Relaxed surfaces of TlIn2F7 (Imm2)

Miller indices refer to the conventional cell with roughly a = 8.2 Å, b = 10.8 Å, c = 6.6 Å. A slab's termination, or an adsorbate's site, needn't be the most stable one. Unless it was free, the lattice is the bulk crystal's, which may come from another functional.

A (011) slab (28 F, 8 In and 4 Tl atoms), relaxed in r2SCAN+rVV10 with the first 18 atoms held:
40
Lattice="7.5722 0 0 -3.1417 6.8897 0 0 0 26.1916" pbc="T T F"
F 2.831 0.291 11.203
F 2.61 3.191 11.174
F 5.341 4.193 11.203
In 1.17 1.701 11.345
In 3.368 5.12 11.345
F 7.405 0.108 11.513
F 0.047 2.728 12.847
F 1.968 5.715 12.847
Tl 4.804 1.78 12.85
F 2.004 1.357 13.329
F 4.027 4.503 13.329
Tl -0.804 5.386 13.341
F 7.067 0.325 14.39
In 0.624 2.015 14.829
In 2.856 5.486 14.829
F -1.288 3.052 14.958
F 1.119 6.796 14.958
F 1.717 3.765 15.14
F 4.416 0.168 7.462
F 6.11 2.802 7.462
Tl 6.918 0.421 7.577
F -0.761 5.359 8.854
In 3.497 0.184 9.229
F 1.682 1.241 9.232
In 5.714 3.632 9.229
F 3.999 4.845 9.232
F 4.659 1.873 9.745
F -0.224 2.702 10.165
F 1.879 5.973 10.165
F 1.878 0.792 15.988
F 4.489 4.853 15.988
F -0.314 5.071 16.615
In 3.64 0.084 16.934
F -0.101 2.173 16.928
In 5.864 3.543 16.934
F 2.411 6.08 16.928
F 4.49 1.982 17.028
Tl -2.893 6.73 18.604
F 2.771 0.175 18.719
F 5.421 4.296 18.719

A (011) slab (28 F, 8 In and 4 Tl atoms), relaxed in r2SCAN+rVV10 with the first 18 atoms held:
40
Lattice="7.5722 0 0 -3.1417 6.8897 0 0 0 25.2214" pbc="T T F"
F 2.831 0.291 10.724
F 2.61 3.191 10.695
F 5.341 4.193 10.724
In 1.17 1.701 10.867
In 3.368 5.12 10.867
F 7.405 0.108 11.034
Tl 4.804 1.78 12.371
F 0.047 2.728 12.369
F 1.968 5.715 12.369
F 2.004 1.357 12.85
F 4.027 4.503 12.85
Tl -0.804 5.386 12.863
F 7.067 0.325 13.911
In 0.624 2.015 14.35
In 2.856 5.486 14.35
F -1.288 3.052 14.479
F 1.119 6.796 14.479
F 1.717 3.765 14.661
F -1.114 3.158 6.971
F 1.095 6.593 6.971
Tl 1.405 3.966 7.223
F -0.828 5.402 8.563
F 1.821 1.42 8.747
F 3.894 4.644 8.747
In 3.517 0.195 8.752
In 5.712 3.608 8.752
F 4.765 1.805 9.2
F -0.123 2.839 9.691
F 1.797 5.824 9.691
F 1.886 0.793 15.485
F 4.492 4.845 15.485
F 4.341 2.078 16.169
In 3.631 0.111 16.452
F -0.022 2.311 16.451
In 5.836 3.54 16.452
F -0.372 5.109 16.527
F 2.319 5.951 16.451
Tl 2.504 3.259 18.002
F 3.117 0.774 18.255
F 5.019 3.732 18.255

A (001) slab (56 F, 16 In and 8 Tl atoms), relaxed in r2SCAN+rVV10 with the first 32 atoms held:
80
Lattice="8.1913 0 0 0 10.8889 0 0 0 26.7919" pbc="T T F"
F 4.096 2.345 11.39
F 4.096 8.544 11.39
Tl 4.096 5.444 11.47
F 2.316 0 11.722
F 5.875 0 11.722
In 2.063 2.087 11.747
In 6.128 2.087 11.747
In 2.063 8.802 11.747
In 6.128 8.802 11.747
F 0 1.949 12.027
Tl 0 5.444 12.044
F 0 8.94 12.027
F 2.225 3.875 12.982
F 5.966 3.875 12.982
F 2.225 7.014 12.982
F 5.966 7.014 12.982
F 2.32 1.584 13.81
F 5.871 1.584 13.81
F 2.32 9.305 13.81
F 5.871 9.305 13.81
F 0 3.099 14.695
F 0 7.79 14.695
Tl 0 0 14.774
F 1.779 5.444 15.027
F 6.412 5.444 15.027
In 2.032 3.357 15.052
In 6.159 3.357 15.052
In 2.032 7.532 15.052
In 6.159 7.532 15.052
Tl 4.096 0 15.349
F 4.096 3.495 15.332
F 4.096 7.394 15.332
F 2.439 2.118 7.043
F 5.753 2.118 7.043
F 2.439 8.77 7.043
F 5.753 8.77 7.043
Tl 4.096 0 7.66
F 1.982 5.444 8.002
F 6.209 5.444 8.002
F 0 3.313 8.194
F 0 7.576 8.194
Tl 0 0 8.258
In 2.058 3.405 8.508
In 6.134 3.405 8.508
In 2.058 7.484 8.508
In 6.134 7.484 8.508
F 4.096 3.736 8.919
F 4.096 7.153 8.919
F 1.846 1.586 9.677
F 6.346 1.586 9.677
F 1.846 9.303 9.677
F 6.346 9.303 9.677
F 1.749 3.926 10.521
F 6.443 3.926 10.521
F 1.749 6.963 10.521
F 6.443 6.963 10.521
F 1.809 1.509 16.282
F 6.383 1.509 16.282
F 1.809 9.38 16.282
F 6.383 9.38 16.282
F 1.834 3.853 17.126
F 6.357 3.853 17.126
F 1.834 7.036 17.126
F 6.357 7.036 17.126
F 4.096 1.798 17.839
F 4.096 9.091 17.839
In 2.061 2.04 18.296
In 6.131 2.04 18.296
In 2.061 8.849 18.296
In 6.131 8.849 18.296
Tl 0 5.444 18.496
F 0 2.067 18.584
F 0 8.822 18.584
F 2.052 0 18.811
F 6.139 0 18.811
Tl 4.096 5.444 19.201
F 2.421 3.321 19.771
F 5.77 3.321 19.771
F 2.421 7.568 19.771
F 5.77 7.568 19.771

A (031) slab (56 F, 16 In and 8 Tl atoms), relaxed in r2SCAN+rVV10 with the first 30 atoms held:
80
Lattice="8.1913 0 0 -4.0957 11.3109 0 0 0 27.126" pbc="T T F"
F 4.096 9.515 11.347
In -2.063 9.704 11.745
In 2.063 9.704 11.745
Tl 0 5.56 11.851
F 0 9.883 12.001
Tl 4.096 6.063 12.127
In 2.063 1.901 12.223
In 6.128 1.901 12.223
F 0 2.213 12.237
F 4.096 1.464 12.277
F 2.32 3.951 12.775
F 5.871 3.951 12.775
F -2.32 11.27 13.179
F 2.32 11.27 13.179
F -2.316 8.678 13.563
F 2.316 8.678 13.563
F -1.87 6.13 13.954
F 1.87 6.13 13.954
F 2.225 2.123 14.385
F 5.966 2.123 14.385
F 0 3.998 14.529
In 2.032 4.187 14.927
In 6.159 4.187 14.927
Tl 4.096 0.042 15.032
F 4.096 4.366 15.182
Tl 0 0.546 15.309
In -2.063 7.695 15.404
In 2.063 7.695 15.404
F 0 8.006 15.418
F 4.096 7.258 15.458
F -1.403 8.464 7.328
F 1.977 5.68 7.494
F 1.666 2.189 7.646
F 6.632 2.305 7.604
F -1.895 5.732 7.574
Tl -0.341 10.635 7.829
F 4.135 3.812 8.223
F 1.727 9.158 8.433
Tl -0.067 0.509 8.58
In 2.1 3.875 8.63
In 6.185 3.96 8.635
In 2.08 7.231 8.88
F 4.14 7.567 8.857
In -1.954 7.387 8.967
F 0.067 4.076 9.178
F 0.061 6.91 9.305
F -1.734 9.481 9.626
F 2.464 5.477 10.001
F 5.805 5.494 10.031
F 2.403 2.833 10.393
F 6.014 2.763 10.355
F 6.191 0.183 10.696
F 1.79 0.349 10.785
F 1.921 7.851 10.925
F -1.919 7.64 11.18
F -2.099 9.732 15.906
F 2.324 9.71 15.985
F 1.848 5.741 16.364
F -1.822 5.82 16.387
F 1.688 3.233 16.773
F 6.462 3.247 16.782
F 2.466 0.676 17.044
F 5.841 0.544 17.109
F 1.927 7.89 17.559
F -2.266 8.072 17.796
F 4.198 10.423 17.756
In -1.974 10.115 17.996
F 0.05 9.8 18.23
In 2.168 9.961 18.179
F 0.031 1.738 18.385
In 2.059 2.137 18.526
In 6.159 2.063 18.521
Tl -0.062 5.374 18.492
F 4.107 2.402 18.607
Tl 3.769 6.55 18.763
F 2.137 0.229 19.521
F 6.099 0.254 19.584
F 6.5 3.725 19.58
F 1.76 3.815 19.568
F 3.07 8.829 19.62
